Relaxed crystal structures

SiO2 (P63/mmc), relaxed in r2SCAN:
{"group": "P6_3/mmc", "cell": {"a": 5.235, "c": 8.54}, "sites": [["Si", "4f", "1/3", "2/3", 0.0624], ["O", "2c", "1/3", "2/3", 0.25], ["O", "6g", 0.5, 0, 0]]}

SiB2O5 (P-6), relaxed in r2SCAN:
{"group": "P-6", "cell": {"a": 7.938, "c": 6.619}, "sites": [["Si", "2g", 0, 0, 0.2596], ["B", "1c", "1/3", "2/3", 0], ["B", "3j", 0.0981, 0.3117, 0], ["O", "1b", 0, 0, 0.5], ["O", "3j", 0.1539, 0.5048, 0], ["O", "6l", 0.0674, 0.2182, 0.1809]]}

Si3B4O12 (R3), relaxed in r2SCAN:
{"group": "R3", "cell": {"a": 14.919, "c": 7.809}, "sites": [["Si", "9b", 0.3721, 0.388, 0.5], ["B", "9b", 0.5257, 0.376, 0.3478], ["B", "3a", 0, 0, 0.0229], ["O", "9b", 0.3082, 0.3344, 0.3261], ["O", "9b", 0.4924, 0.4239, 0.4606], ["O", "9b", 0.462, 0.3117, 0.2209], ["O", "9b", 0.6249, 0.3963, 0.3626]]}

SiB3O6 (P-6), relaxed in r2SCAN:
{"group": "P-6", "cell": {"a": 10.025, "c": 5.814}, "sites": [["Si", "2g", 0, 0, 0.2997], ["B", "3j", 0.2389, 0.0479, 0], ["B", "3j", 0.5243, 0.2016, 0], ["O", "6l", 0.1675, 0.0333, 0.206], ["O", "3j", 0.3858, 0.0723, 0], ["O", "3j", 0.8092, 0.465, 0]]}
